Relaxed structures from a DFT study of Cu at the coincidence interface of Ru(0001) with Ti-terminated TiN(111)

They can include metastable forms and reference structures, such as a clean host or a free molecule. Learned potentials proposed many of the starting structures, and made any amorphous part.

A slab (CuN39Ru96Ti52, net moment 7.3 μB), relaxed in r2SCAN with the first 42 atoms held:
188
Lattice="10.8172 0 0 -5.4086 9.368 0 0 0 33.02" pbc="T T F"
N 9.146 0.509 12.517
N 1.241 1.209 12.483
N 4.123 1.935 12.506
N 7.038 2.648 12.53
N -0.829 3.342 12.506
N 2.091 4.081 12.517
N 4.997 4.837 12.53
N -2.904 5.509 12.53
N 5.836 7.718 12.506
N -2.106 8.404 12.517
N 0.021 6.216 12.559
N 2.923 7.017 12.559
N 0.777 9.129 12.559
Ti 0.005 0.037 13.664
Ti 2.873 0.724 13.664
Ti 5.772 1.468 13.702
Ti 8.705 2.208 13.712
Ti 0.844 2.865 13.664
Ti 3.782 3.613 13.712
Ti 6.649 4.331 13.696
Ti -1.25 5.003 13.702
Ti 1.758 5.74 13.688
Ti 4.608 6.523 13.702
Ti -3.357 7.173 13.712
Ti -0.503 7.863 13.688
Ti 2.466 8.76 13.688
Ru 1.241 1.209 15.93
Ru 3.972 1.2 15.915
Ru 6.758 1.179 15.923
Ru 9.415 1.167 15.922
Ru 2.525 3.518 15.922
Ru 5.323 3.512 15.897
Ru -0.117 3.578 15.915
Ru 8.022 3.593 15.897
Ru 3.865 5.813 15.923
Ru 6.602 5.89 15.897
Ru -1.492 6.002 15.923
Ru 5.276 8.216 15.915
Ru -2.811 8.309 15.922
Ru 1.175 5.907 16.024
Ru 2.613 8.171 16.024
Ru -0.067 8.285 16.024
Cu 7.48 0.961 4.629
Ti 10.806 0.005 6.492
Ti 2.916 0.733 6.499
Ti 5.827 1.446 6.518
Ti 8.721 2.164 6.516
Ti 0.817 2.893 6.5
Ti 3.738 3.607 6.499
Ti 6.651 4.328 6.489
Ti -1.257 5.045 6.499
Ti 1.66 5.778 6.504
Ti 4.56 6.498 6.499
Ti -3.335 7.213 6.495
Ti -0.419 7.937 6.496
Ti 2.486 8.661 6.522
N 4.566 0.243 7.621
N -0.42 1.687 7.615
N 2.487 2.412 7.614
N 5.398 3.138 7.616
N 8.311 3.854 7.618
N 0.411 4.574 7.619
N 3.323 5.293 7.619
N 6.235 6.009 7.609
N -1.665 6.733 7.613
N 1.237 7.449 7.624
N 4.158 8.174 7.621
N -3.754 8.896 7.608
N 7.478 0.968 7.661
Ti 9.152 0.489 8.836
Ti 1.241 1.208 8.815
Ti 4.153 1.929 8.832
Ti 7.059 2.66 8.837
Ti -0.837 3.372 8.832
Ti 2.078 4.093 8.824
Ti 4.988 4.816 8.822
Ti -2.916 5.53 8.823
Ti -0.004 6.253 8.831
Ti 2.904 6.976 8.839
Ti 5.815 7.694 8.825
Ti -2.088 8.411 8.823
Ti 0.815 9.125 8.845
N 10.813 0.005 10.068
N 2.907 0.727 10.067
N 5.811 1.45 10.083
N 8.723 2.167 10.077
N 0.825 2.891 10.067
N 3.738 3.62 10.073
N 6.649 4.336 10.078
N -1.254 5.047 10.079
N 1.659 5.776 10.088
N 4.573 6.498 10.079
N -3.329 7.209 10.072
N -0.425 7.927 10.089
N 2.484 8.655 10.092
Ti 4.563 0.243 11.335
Ti 7.467 0.97 11.334
Ti -0.428 1.681 11.323
Ti 2.483 2.418 11.321
Ti 5.386 3.138 11.325
Ti 8.315 3.835 11.325
Ti 0.417 4.571 11.333
Ti 3.33 5.303 11.331
Ti 6.246 6.021 11.322
Ti -1.666 6.72 11.33
Ti 4.151 8.182 11.335
Ti -3.742 8.895 11.32
Ti 1.241 7.453 11.362
Ru -0.113 2.003 18.044
Ru 2.601 1.983 18.045
Ru 6.647 4.332 18.031
Ru -4.182 9.011 18.045
Ru 5.324 1.984 18.055
Ru 8.02 2.008 18.056
Ru 1.228 4.332 18.074
Ru 3.948 4.305 18.056
Ru -1.475 4.361 18.056
Ru 2.587 6.647 18.111
Ru -2.844 6.682 18.056
Ru -0.136 6.691 18.111
Ru 5.274 6.652 18.056
Ru -1.461 9.025 18.073
Ru 1.264 9.026 18.11
Ru 3.949 9.007 18.073
Ru 1.238 1.209 20.157
Ru 3.947 1.216 20.169
Ru 6.659 1.222 20.175
Ru 9.357 1.214 20.168
Ru 2.592 3.543 20.168
Ru 5.301 3.547 20.166
Ru -0.122 3.551 20.169
Ru 7.999 3.558 20.166
Ru -1.484 5.896 20.176
Ru 1.23 5.887 20.196
Ru 3.949 5.875 20.175
Ru 6.641 5.889 20.166
Ru -2.825 8.238 20.168
Ru -0.115 8.245 20.196
Ru 2.6 8.231 20.195
Ru 5.299 8.228 20.169
Ru -0.113 1.992 22.329
Ru 2.588 1.988 22.329
Ru 5.294 1.99 22.332
Ru 8.002 1.992 22.333
Ru -1.468 4.334 22.332
Ru 1.236 4.329 22.33
Ru 3.94 4.329 22.333
Ru 6.645 4.333 22.321
Ru -2.824 6.678 22.333
Ru -0.118 6.674 22.333
Ru 2.59 6.673 22.333
Ru 5.292 6.674 22.333
Ru -4.174 9.019 22.329
Ru -1.471 9.019 22.33
Ru 1.238 9.019 22.333
Ru 3.945 9.019 22.33
Ru 1.236 1.21 24.47
Ru 3.94 1.211 24.47
Ru 6.645 1.211 24.467
Ru 9.35 1.209 24.469
Ru -0.117 3.551 24.469
Ru 2.587 3.551 24.469
Ru 5.294 3.553 24.467
Ru 7.996 3.552 24.467
Ru -1.47 5.893 24.467
Ru 1.236 5.893 24.472
Ru 3.942 5.893 24.467
Ru 6.645 5.893 24.467
Ru -2.82 8.237 24.469
Ru -0.117 8.236 24.472
Ru 2.589 8.236 24.472
Ru 5.294 8.236 24.47
Ru -0.117 1.991 26.514
Ru 2.59 1.992 26.514
Ru 5.294 1.994 26.515
Ru 7.998 1.992 26.515
Ru -1.47 4.332 26.515
Ru 1.236 4.333 26.513
Ru 3.942 4.333 26.515
Ru 6.646 4.333 26.514
Ru -2.82 6.674 26.515
Ru -0.116 6.677 26.512
Ru 2.588 6.673 26.513
Ru 5.296 6.673 26.515
Ru -4.17 9.015 26.514
Ru -1.467 9.018 26.513
Ru 1.24 9.017 26.512
Ru 3.942 9.016 26.513

A slab (CuN39Ru95Ti52, net moment 8.2 μB), relaxed in r2SCAN with the first 42 atoms held:
187
Lattice="10.8172 0 0 -5.4086 9.368 0 0 0 33.02" pbc="T T F"
N 9.146 0.509 12.517
N 1.241 1.209 12.483
N 4.123 1.935 12.506
N 7.038 2.648 12.53
N -0.829 3.342 12.506
N 2.091 4.081 12.517
N 4.997 4.837 12.53
N -2.904 5.509 12.53
N 5.836 7.718 12.506
N -2.106 8.404 12.517
N 0.021 6.216 12.559
N 2.923 7.017 12.559
N 0.777 9.129 12.559
Ti 0.005 0.037 13.664
Ti 2.873 0.724 13.664
Ti 5.772 1.468 13.702
Ti 8.705 2.208 13.712
Ti 0.844 2.865 13.664
Ti 3.782 3.613 13.712
Ti 6.649 4.331 13.696
Ti -1.25 5.003 13.702
Ti 1.758 5.74 13.688
Ti 4.608 6.523 13.702
Ti -3.357 7.173 13.712
Ti -0.503 7.863 13.688
Ti 2.466 8.76 13.688
Ru 1.241 1.209 15.93
Ru 3.972 1.2 15.915
Ru 6.758 1.179 15.923
Ru 9.415 1.167 15.922
Ru 2.525 3.518 15.922
Ru 5.323 3.512 15.897
Ru -0.117 3.578 15.915
Ru 8.022 3.593 15.897
Ru 3.865 5.813 15.923
Ru 6.602 5.89 15.897
Ru -1.492 6.002 15.923
Ru 5.276 8.216 15.915
Ru -2.811 8.309 15.922
Ru 1.175 5.907 16.024
Ru 2.613 8.171 16.024
Ru -0.067 8.285 16.024
Ti 10.809 0.005 6.503
Ti 2.908 0.729 6.503
Ti 5.819 1.448 6.503
Ti 8.728 2.169 6.502
Ti 0.822 2.892 6.503
Ti 3.737 3.613 6.502
Ti 6.649 4.332 6.5
Ti -1.256 5.054 6.503
Ti 1.656 5.774 6.507
Ti 4.568 6.493 6.503
Ti -3.334 7.213 6.502
Ti -0.422 7.935 6.507
Ti 2.488 8.654 6.507
N 4.57 0.247 7.622
N 7.479 0.968 7.622
N -0.425 1.689 7.617
N 2.49 2.412 7.617
N 5.4 3.132 7.618
N 8.313 3.849 7.618
N 0.41 4.572 7.622
N 3.322 5.296 7.622
N 6.236 6.013 7.618
N -1.668 6.731 7.622
N 1.241 7.454 7.625
N 4.153 8.175 7.622
N -3.75 8.894 7.617
Ti 9.143 0.491 8.828
Ti 1.242 1.209 8.821
Ti 4.154 1.928 8.829
Ti 7.062 2.649 8.828
Ti -0.838 3.372 8.829
Ti 2.078 4.093 8.828
Ti 4.987 4.816 8.828
Ti -2.917 5.53 8.828
Ti -0.003 6.252 8.837
Ti 2.905 6.977 8.837
Ti 5.816 7.695 8.829
Ti -2.088 8.41 8.828
Ti 0.823 9.133 8.837
N 10.809 0.006 10.068
N 2.907 0.728 10.069
N 5.812 1.45 10.081
N 8.722 2.166 10.074
N 0.824 2.892 10.069
N 3.738 3.619 10.074
N 6.65 4.332 10.078
N -1.253 5.047 10.081
N 1.66 5.777 10.089
N 4.573 6.498 10.081
N -3.329 7.209 10.074
N -0.421 7.93 10.089
N 2.484 8.656 10.089
Ti 4.563 0.242 11.334
Ti 7.467 0.97 11.333
Ti -0.428 1.68 11.323
Ti 2.484 2.418 11.323
Ti 5.387 3.138 11.325
Ti 8.314 3.835 11.324
Ti 0.417 4.569 11.334
Ti 3.33 5.304 11.332
Ti 6.247 6.022 11.325
Ti -1.666 6.72 11.333
Ti 4.151 8.183 11.335
Ti -3.742 8.895 11.323
Ti 1.241 7.455 11.361
Ru -0.112 2.003 18.046
Ru 2.601 1.982 18.044
Ru 6.648 4.332 18.03
Ru -4.18 9.01 18.047
Ru 5.324 1.982 18.056
Ru 8.02 2.008 18.055
Ru 1.228 4.332 18.071
Ru 3.949 4.305 18.056
Ru -1.474 4.361 18.054
Ru 2.587 6.647 18.109
Ru -2.844 6.681 18.053
Ru -0.134 6.69 18.122
Ru 5.275 6.653 18.055
Ru -1.461 9.024 18.071
Ru 1.264 9.025 18.108
Ru 3.948 9.006 18.075
Ru 1.239 1.209 20.157
Ru 3.946 1.215 20.168
Ru 6.661 1.222 20.174
Ru 9.357 1.213 20.168
Ru 2.591 3.541 20.167
Ru 5.301 3.546 20.166
Ru -0.122 3.551 20.178
Ru 7.999 3.556 20.165
Ru -1.483 5.896 20.176
Ru 1.232 5.886 20.196
Ru 3.95 5.876 20.174
Ru 6.641 5.89 20.165
Ru -2.824 8.238 20.177
Ru -0.114 8.245 20.196
Ru 2.6 8.231 20.204
Ru 5.3 8.227 20.169
Ru -0.112 1.993 22.331
Ru 2.589 1.988 22.324
Ru 5.294 1.987 22.335
Ru 8.002 1.993 22.329
Ru -1.471 4.333 22.329
Ru 1.239 4.329 22.328
Ru 3.938 4.33 22.336
Ru 6.648 4.333 22.323
Ru -2.825 6.674 22.33
Ru -0.117 6.674 22.336
Ru 2.592 6.67 22.33
Ru 5.293 6.673 22.329
Ru -4.171 9.017 22.332
Ru -1.469 9.02 22.328
Ru 1.237 9.021 22.33
Ru 3.943 9.017 22.333
Ru -1.452 5.902 24.439
Ru 1.22 5.902 24.444
Ru -0.116 8.216 24.445
Ru 1.237 1.209 24.469
Ru 3.937 1.216 24.474
Ru 6.65 1.216 24.471
Ru 9.353 1.208 24.467
Ru 2.591 3.544 24.474
Ru 7.993 3.546 24.472
Ru -0.116 3.554 24.471
Ru 5.294 3.552 24.457
Ru 3.949 5.894 24.471
Ru 6.639 5.892 24.472
Ru -2.817 8.234 24.471
Ru 2.587 8.234 24.473
Ru 5.295 8.237 24.467
Ru -0.117 1.979 26.516
Ru 2.59 1.99 26.51
Ru 5.297 2.003 26.513
Ru 8 1.99 26.51
Ru -1.483 4.332 26.507
Ru 1.249 4.333 26.505
Ru 3.951 4.329 26.513
Ru 6.636 4.326 26.514
Ru -2.826 6.661 26.506
Ru 2.597 6.659 26.504
Ru 5.296 6.674 26.51
Ru -4.181 9.019 26.516
Ru -1.458 9.029 26.505
Ru 1.231 9.031 26.504
Ru 3.952 9.022 26.516
Cu -0.116 6.674 26.61
